Relaxed structures from a DFT study of interstitial H near the interface of amorphous HfO2 on amorphous SiO2

They can include metastable forms and reference structures, such as a clean host or a free molecule. Learned potentials proposed many of the starting structures, and made any amorphous part.

A periodic cell (HHf40O150Si35, charge +1), relaxed in r2SCAN:
226
Lattice="11 0 0 0 11 0 0 0 24.3671" pbc="T T T"
O 7.054 3.707 0.054
Si 7.986 2.374 0.186
Hf 8.051 7.364 0.161
Hf 3.322 10.783 0.224
O 1.213 3.268 0.572
O 0.795 8.752 0.57
O 7.007 1.27 0.918
Hf 4.33 7.618 0.909
O 9.312 2.799 1.058
Hf 10.599 4.626 1.154
O 6.25 8.016 1.212
O 1.639 0.288 1.253
O 9.037 8.722 1.415
Hf 10.82 10.421 1.399
O 8.723 5.83 1.482
Hf 7.262 10.099 1.49
O 3.982 0.913 1.869
O 3.452 9.3 1.875
O 8.999 0.159 1.985
Hf 2.221 2.111 2.089
O 0.655 5.875 2.287
O 4.156 3.395 2.528
O 3.445 6.724 2.48
Hf 5.648 1.974 2.704
O 0.159 1.39 2.901
O 5.835 10.815 2.932
O 7.377 3.028 2.961
O 0.205 9.148 3.01
Hf 9.242 1.896 3.112
O 9.82 4.129 3.221
Hf 7.906 4.982 3.216
Hf 1.633 7.643 3.231
O 7.538 9.152 3.312
O 1.508 3.462 3.424
Hf 9.336 8.3 3.429
Hf 3.727 10.47 3.507
O 5.985 5.52 3.63
Hf 4.016 5.105 3.678
O 2.539 1.016 3.927
Hf 0.39 4.993 4.342
O 8.35 6.679 4.331
O 8.185 0.611 4.372
O 10.922 7.113 4.415
O 2.76 8.774 4.468
O 5.366 1.715 4.638
O 2.196 5.992 4.593
Hf 6.675 10.123 4.859
Hf 1.13 1.986 5.018
O 10.011 2.34 5.174
O 4.686 10.201 5.228
O 3.892 3.904 5.326
O 9.283 9.106 5.328
O 7.653 4.434 5.44
O 6.157 8.194 5.455
O 4.49 6.309 5.577
O 0.298 0.173 5.707
Hf 6.556 6.243 5.698
O 1.287 3.891 5.836
O 10.187 5.308 6.04
Hf 9.214 0.347 6.087
Hf 4.133 8.39 6.137
Hf 9.848 7.315 6.236
Hf 4.471 2.228 6.352
O 2.446 1.66 6.626
Hf 9.088 3.629 6.582
Hf 2.769 5.177 6.591
O 7.307 10.664 6.707
O 8.06 6.807 7.065
O 0.481 8.055 7.141
O 8.397 1.841 7.166
Hf 0.836 10.096 7.263
O 2.788 9.738 7.355
O 4.904 0.584 7.541
O 3.177 7.042 7.466
O 5.941 2.909 7.606
O 9.81 10.334 7.785
O 3.444 3.713 7.944
O 5.098 8.774 7.898
O 0.018 3.062 8.018
O 1.272 5.526 8.034
O 5.844 5.79 8.079
Hf 6.787 0.995 8.234
Hf 1.848 2.271 8.507
O 8.808 4.262 8.495
O 0.905 0.486 8.719
Hf 1.692 7.43 8.806
Hf 4.034 10.364 8.947
Hf 7.802 6.055 8.956
Hf 5.129 4.033 9.244
Hf 10.838 4.651 9.231
O 9.807 6.522 9.239
Hf 4.916 7.393 9.333
O 3.349 1.303 9.511
O 0.439 8.962 9.594
O 6.115 10.471 9.602
O 8.447 1.145 9.668
O 3.201 8.514 9.675
O 6.949 7.625 9.815
Hf 10.106 10.833 9.753
O 3.807 5.812 9.929
O 5.98 2.225 10.069
O 6.887 4.651 10.205
O 1.408 3.565 10.281
O 1.084 6.291 10.503
Hf 7.99 2.936 10.589
O 9.072 9.297 10.669
O 9.855 3.733 10.905
Hf 10.411 7.693 10.881
O 4.011 3.668 11.025
Hf 7.062 9.376 10.993
O 10.837 0.927 11.184
O 5.136 8.348 11.303
O 3.922 10.612 11.268
Hf 4.228 1.693 11.389
Hf 2.616 5.098 11.452
Hf 0.295 2.653 11.887
O 8.957 6.653 11.877
Si 4.18 9.322 12.201
O 7.341 10.88 12.226
O 2.395 1.914 12.342
O 7.864 2.443 12.458
O 0.34 7.897 12.58
O 5.437 1.58 12.94
O 1.058 4.394 12.977
O 3.51 5.942 13.021
O 7.247 8.213 13
O 2.888 8.732 12.972
Si 7.002 1.205 13.069
Si 8.378 7.05 13.305
O 5.189 9.738 13.444
Si 1.869 1.472 13.837
O 0.355 2.001 13.804
O 1.926 10.897 14.007
O 7.698 5.836 14.13
Si 0.037 7.619 14.126
Si 6.162 8.683 14.168
O 9.671 4.168 14.279
O 9.43 7.78 14.312
Si 2.254 9.377 14.33
Si 0.267 4.591 14.42
Si 4.332 6.06 14.395
O 5.38 7.321 14.494
O 7.444 0.954 14.627
O 5.078 4.624 14.621
O 0.435 6.17 14.681
O 2.835 2.18 14.909
O 0.925 8.693 14.932
Si 8.415 4.775 15.124
O 7.064 9.412 15.323
O 3.354 9.31 15.505
Si 7.751 10.843 15.723
O 7.25 3.821 15.778
O 0.725 3.931 15.839
O 3.467 6.286 15.773
Si 5.625 3.927 15.978
O 9.352 10.873 16.125
O 4.999 2.453 16.303
Si 3.442 2.007 16.39
O 9.135 5.504 16.38
O 0.376 1.462 16.832
O 3.106 0.532 16.932
Si 3.45 9.964 16.963
Si 0.964 2.984 17.099
O 7.167 0.289 17.194
O 5.09 4.837 17.234
Si 4.177 6.195 17.232
Si 10.143 0.58 17.333
O 2.552 2.954 17.377
O 4.984 9.944 17.355
O 5.249 7.373 17.552
Si 8.94 5.778 17.942
H 8.183 1.673 17.967
O 2.554 9.116 17.994
O 9.146 1.859 18.072
O 7.602 6.565 18.197
Si 6.248 10.371 18.176
O 3.046 6.454 18.369
O 0.19 3.412 18.48
O 10.208 6.574 18.516
O 6.984 9.017 18.648
O 10.4 10.652 18.608
O 8.729 4.36 18.72
Si 6.417 7.498 18.661
Si 9.726 3.187 19.084
Si 2.645 7.891 19.056
O 5.918 0.273 19.457
O 1.213 7.721 19.724
Si 10.691 7.276 19.889
O 5.937 7.05 20.14
Si 9.876 10.236 20.114
O 3.708 8.359 20.197
O 9.842 8.631 20.196
O 8.388 10.83 20.315
O 9.628 2.817 20.64
Si 6.96 0.507 20.665
O 7.164 2.098 20.755
O 10.505 6.201 21.09
Si 4.741 7.523 21.134
O 10.853 10.925 21.193
Si 8.308 2.838 21.628
O 3.907 6.273 21.716
O 7.798 4.321 21.97
O 6.322 10.934 22.006
O 5.415 8.473 22.277
O 0.963 1.888 22.598
O 1.033 7.528 22.626
Si 0.407 0.348 22.658
O 5.203 4.234 22.664
Si 10.67 6.594 22.669
O 2.584 4.119 22.78
Si 3.87 5.138 22.891
O 1.709 10.299 22.941
O 8.504 2.027 23.023
Si 6.142 9.714 23.029
Si 6.691 4.647 23.137
O 9.419 7.46 23.137
Si 1.968 2.804 23.512
O 6.794 6.179 23.534
Si 1.586 8.703 23.557
O 10.778 5.337 23.691
O 3.185 8.638 23.848
O 7.523 9.353 23.786
O 10.424 0.048 23.869
O 3.112 1.79 24.052
O 3.938 5.926 24.292
O 5.277 10.27 24.295

A periodic cell (HHf40O150Si35, charge +1), relaxed in r2SCAN:
226
Lattice="11 0 0 0 11 0 0 0 24.3671" pbc="T T T"
Hf 8.06 7.359 0.148
Si 7.989 2.381 0.188
Hf 3.334 10.773 0.215
O 1.229 3.277 0.548
O 0.822 8.749 0.572
O 6.996 1.288 0.906
Hf 4.337 7.603 0.897
O 9.306 2.808 1.065
O 1.653 0.286 1.24
Hf 10.602 4.612 1.152
O 6.26 7.978 1.183
O 9.049 8.725 1.393
Hf 10.827 10.428 1.392
O 8.718 5.834 1.482
Hf 7.265 10.096 1.472
O 3.991 0.903 1.859
O 3.463 9.293 1.861
O 8.991 0.162 1.954
Hf 2.237 2.111 2.065
O 0.654 5.87 2.27
O 4.15 3.386 2.514
O 3.438 6.706 2.455
Hf 5.647 1.964 2.697
O 0.146 1.366 2.876
O 7.37 3.029 2.947
O 5.84 10.803 2.92
O 0.2 9.146 2.997
Hf 9.233 1.889 3.103
O 9.816 4.124 3.215
Hf 7.903 4.982 3.22
Hf 1.626 7.637 3.206
O 7.528 9.122 3.278
O 1.491 3.449 3.398
Hf 9.334 8.285 3.4
Hf 3.728 10.461 3.493
O 5.98 5.509 3.631
Hf 4.01 5.096 3.67
O 2.537 1.01 3.905
O 8.174 0.591 4.347
Hf 0.386 4.987 4.328
O 8.356 6.67 4.333
O 10.92 7.106 4.39
O 2.754 8.764 4.447
O 5.351 1.701 4.625
O 2.191 5.981 4.575
Hf 6.676 10.085 4.838
Hf 1.119 1.969 4.99
O 10 2.319 5.152
O 4.689 10.177 5.209
O 3.875 3.886 5.309
O 9.262 9.1 5.294
O 7.653 4.423 5.433
O 6.148 8.162 5.438
O 4.474 6.288 5.567
O 0.285 0.154 5.673
Hf 6.539 6.214 5.711
O 1.274 3.874 5.815
O 10.182 5.3 6.024
Hf 9.201 0.329 6.063
Hf 4.119 8.367 6.118
Hf 9.827 7.304 6.203
Hf 4.451 2.207 6.335
O 2.425 1.636 6.601
Hf 9.094 3.608 6.569
Hf 2.753 5.156 6.579
O 7.296 10.64 6.685
O 8.379 1.823 7.139
O 8.056 6.799 7.059
O 0.458 8.034 7.123
Hf 0.825 10.075 7.225
O 2.775 9.713 7.332
O 3.149 7.024 7.442
O 4.886 0.559 7.52
O 5.924 2.887 7.58
O 9.799 10.302 7.753
O 3.424 3.686 7.923
O 5.083 8.742 7.879
O 10.996 3.045 7.988
O 1.254 5.505 8.029
O 5.835 5.768 8.038
Hf 6.77 0.969 8.21
Hf 1.824 2.243 8.484
O 8.793 4.238 8.477
O 0.881 0.461 8.683
Hf 1.67 7.412 8.79
Hf 7.789 6.031 8.937
Hf 4.02 10.336 8.927
Hf 5.114 4.003 9.221
Hf 10.819 4.625 9.222
O 9.779 6.483 9.276
Hf 4.902 7.366 9.319
O 3.324 1.271 9.484
O 8.432 1.112 9.636
O 0.419 8.934 9.584
O 6.095 10.44 9.577
O 3.187 8.484 9.655
Hf 10.087 10.79 9.723
O 6.934 7.587 9.809
O 3.8 5.779 9.903
O 5.963 2.196 10.036
O 6.867 4.626 10.178
O 1.39 3.533 10.255
O 1.076 6.278 10.503
Hf 7.973 2.908 10.554
O 9.052 9.255 10.647
O 9.84 3.694 10.883
Hf 10.408 7.672 10.899
O 3.991 3.633 10.994
Hf 7.046 9.351 10.979
O 10.829 0.887 11.142
O 3.889 10.577 11.244
O 5.122 8.319 11.285
Hf 4.196 1.661 11.365
Hf 2.597 5.064 11.422
Hf 0.277 2.607 11.862
O 9.007 6.626 11.965
Si 4.174 9.298 12.185
O 7.333 10.881 12.164
O 2.373 1.88 12.329
O 7.838 2.439 12.423
O 0.343 7.973 12.583
O 5.416 1.562 12.898
O 1.031 4.364 12.934
Si 6.982 1.19 13.028
O 3.48 5.902 12.993
O 7.264 8.208 12.994
O 2.922 8.693 13.008
Si 8.41 7.08 13.367
O 5.203 9.742 13.398
Si 1.839 1.431 13.824
O 0.322 1.947 13.768
O 1.933 10.857 13.998
Si 0.053 7.652 14.124
Si 6.153 8.677 14.141
O 9.648 4.148 14.254
O 7.737 5.9 14.254
Si 0.245 4.583 14.37
Si 4.324 6.04 14.352
O 5.355 7.31 14.409
O 9.454 7.852 14.352
Si 2.303 9.356 14.364
O 7.417 0.934 14.571
O 5.079 4.612 14.584
O 0.387 6.164 14.619
O 2.781 2.153 14.903
O 0.994 8.643 14.973
Si 8.409 4.722 15.134
O 7.023 9.395 15.309
O 3.405 9.338 15.549
O 7.227 3.778 15.739
O 3.488 6.28 15.745
Si 7.638 10.868 15.734
O 0.727 3.934 15.775
Si 5.604 3.895 15.941
O 9.193 10.931 16.244
O 4.939 2.449 16.268
Si 3.387 2.005 16.387
O 9.162 5.315 16.469
O 0.279 1.497 16.84
O 3.098 0.531 16.955
Si 3.363 9.953 17.035
O 6.834 0.304 17.065
Si 0.897 3.001 17.062
O 5.104 4.811 17.208
Si 4.246 6.201 17.18
Si 9.994 0.69 17.426
O 2.486 2.949 17.365
O 5.4 7.322 17.41
O 4.785 9.805 17.711
Si 9.023 5.835 17.946
O 2.367 9.092 17.973
O 9.131 1.873 18.218
Si 6.17 10.38 18.188
O 3.163 6.511 18.344
O 7.695 6.577 18.297
O 0.117 3.575 18.405
O 10.31 6.563 18.506
O 7.045 9.055 18.54
Si 6.463 7.55 18.596
O 10.381 10.654 18.607
O 8.736 4.424 18.941
Si 2.656 7.902 19.043
Si 9.768 3.053 19.102
O 5.961 0.254 19.51
H 8.161 4.627 19.709
O 1.299 7.584 19.802
Si 10.755 7.252 19.915
O 5.931 7.112 20.062
Si 9.915 10.225 20.107
O 3.713 8.422 20.166
O 9.932 8.614 20.188
O 8.417 10.732 20.418
Si 7.021 0.487 20.685
O 9.734 2.845 20.696
O 7.273 2.075 20.752
O 10.479 6.178 21.098
Si 4.75 7.576 21.087
O 10.903 10.924 21.179
Si 8.396 2.794 21.652
O 3.937 6.31 21.675
O 7.843 4.3 21.88
O 6.349 10.998 22.052
O 5.442 8.517 22.224
Si 0.444 0.343 22.645
O 1.005 1.884 22.584
O 5.242 4.258 22.567
O 1.044 7.504 22.633
Si 10.669 6.588 22.676
O 2.626 4.124 22.757
Si 3.908 5.155 22.837
O 1.738 10.286 22.938
Si 6.159 9.737 23.019
O 8.564 2.017 23.051
Si 6.729 4.654 23.056
O 9.443 7.485 23.137
O 6.86 6.184 23.433
Si 2.001 2.812 23.496
Si 1.603 8.688 23.553
O 10.756 5.322 23.686
O 3.204 8.617 23.831
O 7.533 9.352 23.779
O 10.457 0.047 23.856
O 3.135 1.799 24.058
O 4.001 5.918 24.25
O 7.079 3.717 24.344
O 5.291 10.254 24.302

A periodic cell (HHf40O150Si35, charge -1), relaxed in r2SCAN:
226
Lattice="11 0 0 0 11 0 0 0 24.3671" pbc="T T T"
O 6.998 3.715 0.024
Si 7.971 2.408 0.124
Hf 8.006 7.386 0.121
Hf 3.265 10.777 0.234
O 0.712 8.739 0.52
O 1.147 3.29 0.577
O 7.013 1.291 0.893
Hf 4.301 7.625 0.902
O 9.272 2.841 1.044
Hf 10.558 4.669 1.117
O 6.212 8.043 1.22
O 1.589 0.267 1.283
Hf 10.768 10.388 1.341
O 9.014 8.744 1.389
O 8.688 5.872 1.489
Hf 7.235 10.119 1.476
O 3.946 0.916 1.881
O 3.4 9.299 1.895
O 8.989 0.172 1.978
Hf 2.179 2.113 2.072
O 0.638 5.892 2.274
O 4.161 3.409 2.516
O 3.439 6.737 2.496
Hf 5.633 1.983 2.684
O 0.152 1.469 2.915
O 5.82 10.822 2.923
O 7.356 3.039 2.972
O 0.185 9.143 2.983
Hf 9.223 1.915 3.086
O 9.803 4.148 3.213
Hf 7.886 4.997 3.211
Hf 1.629 7.658 3.233
O 7.527 9.155 3.296
O 1.542 3.494 3.425
Hf 9.319 8.291 3.399
Hf 3.71 10.485 3.51
O 5.967 5.519 3.645
Hf 3.996 5.101 3.679
O 2.514 1.019 3.928
Hf 0.382 5.005 4.32
O 8.341 6.68 4.333
O 8.171 0.617 4.361
O 10.912 7.121 4.401
O 2.73 8.791 4.488
O 5.33 1.714 4.62
O 2.184 6.004 4.598
Hf 6.67 10.114 4.848
Hf 1.112 2.002 5.009
O 9.993 2.343 5.169
O 4.682 10.193 5.222
O 3.88 3.902 5.33
O 9.27 9.108 5.298
O 7.641 4.438 5.449
O 6.149 8.183 5.449
O 4.474 6.307 5.583
O 0.285 0.176 5.687
Hf 6.538 6.231 5.723
O 1.267 3.901 5.828
O 10.177 5.314 6.021
Hf 9.202 0.352 6.072
Hf 4.122 8.382 6.139
Hf 9.835 7.32 6.213
Hf 4.452 2.215 6.349
O 2.429 1.659 6.62
Hf 9.088 3.629 6.574
Hf 2.753 5.165 6.596
O 7.298 10.659 6.694
O 8.063 6.815 7.068
O 0.47 8.044 7.126
O 8.382 1.84 7.157
Hf 0.833 10.086 7.232
O 2.783 9.723 7.358
O 4.89 0.569 7.544
O 3.16 7.029 7.464
O 5.926 2.895 7.591
O 9.805 10.315 7.759
O 3.432 3.695 7.947
O 5.093 8.75 7.892
O 0.017 3.053 8.004
O 1.263 5.516 8.043
O 5.856 5.775 8.048
Hf 6.774 0.986 8.236
Hf 1.835 2.249 8.522
O 8.815 4.255 8.48
O 0.889 0.468 8.687
Hf 1.677 7.421 8.808
Hf 7.819 6.042 8.951
Hf 4.041 10.334 8.96
Hf 10.838 4.627 9.243
Hf 5.122 4.011 9.254
O 9.816 6.498 9.268
Hf 4.922 7.36 9.331
O 3.333 1.261 9.517
O 8.444 1.124 9.649
O 0.441 8.95 9.584
O 6.111 10.444 9.602
O 3.203 8.479 9.669
Hf 10.098 10.801 9.735
O 6.958 7.601 9.804
O 3.848 5.77 9.94
O 5.977 2.206 10.044
O 6.887 4.635 10.189
O 1.403 3.534 10.271
O 1.112 6.287 10.527
Hf 7.979 2.909 10.589
O 9.075 9.257 10.654
O 9.845 3.698 10.888
Hf 10.442 7.68 10.924
O 4.006 3.629 11.039
Hf 7.071 9.343 11.013
O 10.86 0.911 11.125
O 5.144 8.298 11.281
O 3.91 10.554 11.273
Hf 4.186 1.648 11.409
Hf 2.627 5.068 11.503
Hf 0.274 2.625 11.906
O 9.054 6.598 11.927
Si 4.213 9.27 12.21
O 7.398 10.878 12.175
O 2.388 1.855 12.367
O 7.852 2.425 12.447
O 0.375 7.986 12.601
O 5.445 1.525 12.896
O 1.116 4.33 12.928
O 7.323 8.153 12.964
O 2.986 8.648 13.046
Si 7.013 1.166 13.062
O 3.5 5.895 13.082
Si 8.454 6.998 13.356
O 5.288 9.707 13.378
Si 1.821 1.337 13.837
O 0.327 1.912 13.774
O 1.79 10.749 13.841
O 9.722 4.096 14.116
Si 0.093 7.603 14.143
Si 6.236 8.637 14.132
O 7.795 5.795 14.188
O 9.494 7.777 14.335
Si 0.29 4.538 14.38
Si 4.379 6.033 14.439
O 5.426 7.288 14.398
Si 2.296 9.335 14.364
O 7.423 0.897 14.599
O 5.09 4.584 14.624
O 0.49 6.118 14.569
O 2.815 1.877 14.961
O 1.041 8.569 15.01
Si 8.522 4.655 15.131
O 7.116 9.351 15.272
O 3.396 9.482 15.527
O 7.274 3.724 15.669
O 0.838 3.84 15.717
Si 7.695 10.819 15.754
O 3.663 6.351 15.877
Si 5.671 3.838 15.955
O 4.986 2.386 16.222
O 9.251 10.899 16.212
Si 3.449 1.93 16.447
O 9.389 5.147 16.365
O 0.346 1.433 16.81
H 8.05 6.813 16.924
O 6.863 0.169 17.084
Si 0.92 2.96 17.072
Si 3.437 9.914 17.083
O 3.286 0.505 17.176
O 5.134 4.687 17.245
O 2.526 2.913 17.348
Si 4.432 6.161 17.317
Si 10.028 0.684 17.415
O 5.707 7.094 17.625
O 4.877 9.564 17.653
Si 8.822 5.9 17.838
O 2.402 9.053 17.969
O 9.13 1.831 18.134
Si 6.216 10.221 18.206
O 10.265 6.548 18.349
O 0.137 3.493 18.386
O 3.32 6.534 18.441
O 8.614 4.368 18.532
O 10.388 10.626 18.591
O 7.136 8.981 18.661
Si 9.604 3.199 18.902
Si 6.668 7.431 18.9
Si 2.62 7.872 19.073
O 7.925 6.526 19.165
O 5.93 0.157 19.483
O 1.223 7.49 19.696
Si 10.644 7.188 19.764
Si 9.887 10.206 20.075
O 9.931 8.605 20.174
O 5.804 7.237 20.259
O 3.528 8.475 20.302
O 8.409 10.771 20.425
O 9.571 2.946 20.54
Si 6.981 0.483 20.652
O 7.129 2.076 20.759
O 10.439 6.173 21.04
Si 4.59 7.641 21.198
O 10.876 10.91 21.167
Si 8.291 2.894 21.53
O 3.793 6.352 21.776
O 7.713 4.348 21.932
O 6.298 10.965 22.02
O 5.267 8.536 22.399
Si 0.379 0.363 22.617
O 0.941 1.903 22.593
O 5.13 4.279 22.65
Si 10.609 6.61 22.584
O 0.976 7.551 22.579
O 2.53 4.143 22.803
Si 3.804 5.18 22.9
O 8.523 2.115 22.974
Si 6.08 9.773 23.047
O 1.689 10.322 22.956
Si 6.635 4.66 23.102
O 9.364 7.471 23.104
Si 1.912 2.827 23.521
Si 1.529 8.708 23.521
O 6.738 6.184 23.557
O 10.731 5.385 23.67
O 10.397 0.072 23.841
O 7.465 9.376 23.796
O 3.114 8.644 23.882
O 3.037 1.82 24.123
O 3.885 5.925 24.328
O 5.239 10.335 24.336

A periodic cell (HHf40O150Si35, charge -1), relaxed in r2SCAN:
226
Lattice="11 0 0 0 11 0 0 0 24.3671" pbc="T T T"
O 7.042 3.688 0.064
Hf 8.053 7.364 0.114
Si 7.987 2.361 0.162
Hf 3.35 10.782 0.201
O 1.22 3.286 0.559
O 0.823 8.751 0.566
O 7.021 1.263 0.943
Hf 4.359 7.63 0.886
O 9.306 2.796 1.058
Hf 10.6 4.619 1.131
O 6.276 7.973 1.23
O 1.684 0.27 1.279
O 9.056 8.71 1.393
Hf 10.845 10.425 1.385
O 8.731 5.835 1.481
Hf 7.265 10.075 1.465
O 4.013 0.905 1.859
O 3.445 9.284 1.875
O 9.015 0.137 1.975
Hf 2.259 2.117 2.046
O 0.663 5.871 2.267
O 4.177 3.387 2.511
O 3.466 6.713 2.458
Hf 5.67 1.956 2.689
O 0.162 1.385 2.887
O 5.838 10.788 2.93
O 7.383 3.028 2.975
O 0.215 9.141 2.999
Hf 9.235 1.88 3.082
O 9.824 4.124 3.214
Hf 7.915 4.984 3.195
Hf 1.647 7.639 3.19
O 7.545 9.123 3.29
O 1.522 3.459 3.392
Hf 9.347 8.28 3.386
Hf 3.734 10.464 3.487
O 5.992 5.505 3.637
Hf 4.021 5.096 3.663
O 2.556 1.02 3.906
O 8.17 0.593 4.348
Hf 0.396 4.991 4.309
O 8.365 6.664 4.329
O 10.932 7.104 4.385
O 2.753 8.76 4.458
O 5.361 1.694 4.623
O 2.203 5.979 4.569
Hf 6.678 10.084 4.836
Hf 1.122 1.971 4.97
O 10 2.311 5.15
O 4.688 10.171 5.211
O 3.881 3.883 5.308
O 9.279 9.097 5.292
O 7.655 4.423 5.447
O 6.152 8.16 5.438
O 4.484 6.281 5.57
O 0.29 0.153 5.665
Hf 6.548 6.209 5.703
O 1.274 3.872 5.805
O 10.188 5.296 6.01
Hf 9.203 0.332 6.056
Hf 4.122 8.361 6.115
Hf 9.831 7.3 6.19
Hf 4.45 2.197 6.325
O 2.423 1.637 6.597
Hf 9.102 3.607 6.562
Hf 2.751 5.149 6.572
O 7.301 10.637 6.685
O 8.376 1.825 7.135
O 8.063 6.8 7.058
O 0.454 8.03 7.124
Hf 0.828 10.071 7.214
O 2.777 9.712 7.331
O 3.131 7.021 7.425
O 4.887 0.551 7.521
O 5.917 2.881 7.573
O 9.803 10.302 7.745
O 3.421 3.682 7.923
O 5.081 8.727 7.881
O 10.997 3.04 7.985
O 1.251 5.495 8.026
O 5.837 5.765 8.043
Hf 6.769 0.966 8.213
Hf 1.822 2.236 8.483
O 8.799 4.243 8.468
O 0.884 0.452 8.674
Hf 1.663 7.401 8.789
Hf 7.794 6.032 8.939
Hf 4.027 10.325 8.931
Hf 5.111 3.996 9.22
Hf 10.818 4.616 9.229
O 9.785 6.478 9.284
Hf 4.905 7.356 9.329
O 3.323 1.262 9.476
O 8.433 1.109 9.627
O 3.183 8.469 9.647
O 0.419 8.926 9.587
O 6.095 10.431 9.582
Hf 10.084 10.78 9.719
O 6.938 7.588 9.809
O 3.799 5.769 9.904
O 5.964 2.193 10.023
O 6.869 4.622 10.174
O 1.382 3.519 10.258
O 1.074 6.26 10.5
Hf 7.966 2.899 10.56
O 9.054 9.253 10.654
O 9.833 3.687 10.88
Hf 10.413 7.663 10.917
O 3.985 3.622 10.992
Hf 7.048 9.348 11.01
O 10.829 0.89 11.119
O 3.873 10.559 11.231
O 5.118 8.308 11.279
Hf 4.169 1.648 11.37
Hf 2.586 5.05 11.437
Hf 0.265 2.6 11.886
O 8.986 6.652 11.951
O 7.352 10.911 12.134
Si 4.175 9.29 12.188
O 2.355 1.858 12.327
O 7.828 2.45 12.425
O 0.373 7.915 12.59
O 5.412 1.557 12.87
Si 6.98 1.194 13.036
O 1.026 4.33 12.962
O 3.462 5.905 12.982
O 7.283 8.243 13.012
O 2.945 8.684 13.034
Si 8.415 7.092 13.376
O 5.23 9.762 13.358
Si 1.835 1.407 13.838
O 0.304 1.883 13.758
O 1.976 10.838 14.01
Si 0.094 7.618 14.145
O 9.634 4.178 14.24
O 7.722 5.912 14.227
Si 6.148 8.7 14.159
Si 4.309 6.06 14.347
O 9.493 7.83 14.342
Si 0.235 4.557 14.417
O 5.336 7.331 14.353
Si 2.357 9.345 14.416
O 7.392 0.933 14.566
O 5.074 4.643 14.568
O 0.443 6.136 14.646
O 2.771 2.168 14.884
O 1.033 8.623 14.978
Si 8.411 4.767 15.159
O 6.981 9.418 15.327
O 3.475 9.326 15.573
O 7.215 3.816 15.726
O 3.468 6.311 15.727
O 0.672 3.846 15.798
Si 7.501 10.922 15.812
Si 5.598 3.943 15.943
O 4.91 2.511 16.241
Si 3.381 2.013 16.376
O 9.166 5.399 16.436
O 9.042 10.954 16.35
O 3.144 0.522 16.897
O 0.231 1.418 16.903
O 6.55 0.405 16.995
Si 0.847 2.931 17.123
Si 3.476 9.961 17.078
O 5.088 4.865 17.191
Si 4.239 6.26 17.17
O 5.362 7.401 17.344
O 2.453 2.909 17.362
Si 9.873 0.721 17.515
O 4.851 9.836 17.8
Si 8.944 5.781 17.986
O 2.403 9.117 17.961
O 7.635 6.641 18.136
O 9.065 1.979 18.164
O 3.164 6.541 18.344
Si 6.227 10.549 18.38
O 0.14 3.515 18.469
O 10.224 6.608 18.493
Si 6.47 7.649 18.51
O 7.09 9.129 18.496
O 10.175 10.694 18.729
O 8.721 4.46 18.879
H 7.502 0.368 18.994
Si 2.637 7.93 19.043
Si 9.661 3.177 19.076
O 1.255 7.602 19.743
O 5.557 0 19.824
Si 10.713 7.247 19.884
O 5.91 7.22 19.985
O 3.632 8.425 20.231
Si 9.811 10.204 20.237
O 9.917 8.594 20.269
Si 6.947 0.413 20.608
O 7.173 2.028 20.724
O 9.65 2.826 20.67
O 8.384 10.604 20.852
O 10.527 6.163 21.09
Si 4.766 7.62 21.058
O 10.931 10.894 21.206
Si 8.3 2.772 21.585
O 4.016 6.311 21.675
O 7.779 4.26 21.96
O 6.33 0.092 22.146
O 5.457 8.53 22.236
Si 0.446 0.367 22.643
O 1.018 1.904 22.588
Si 10.693 6.589 22.645
O 1.058 7.525 22.63
O 5.197 4.222 22.674
O 2.604 4.161 22.769
Si 3.902 5.183 22.845
O 8.518 2.019 23.028
Si 6.166 9.782 23.005
O 1.752 10.32 22.972
Si 6.7 4.609 23.119
O 9.451 7.459 23.133
Si 1.995 2.841 23.497
O 6.823 6.144 23.521
Si 1.61 8.709 23.547
O 10.795 5.344 23.692
O 3.209 8.648 23.836
O 7.524 9.341 23.8
O 10.482 0.09 23.884
O 3.119 1.833 24.107
O 3.949 5.961 24.256
O 5.299 10.206 24.358
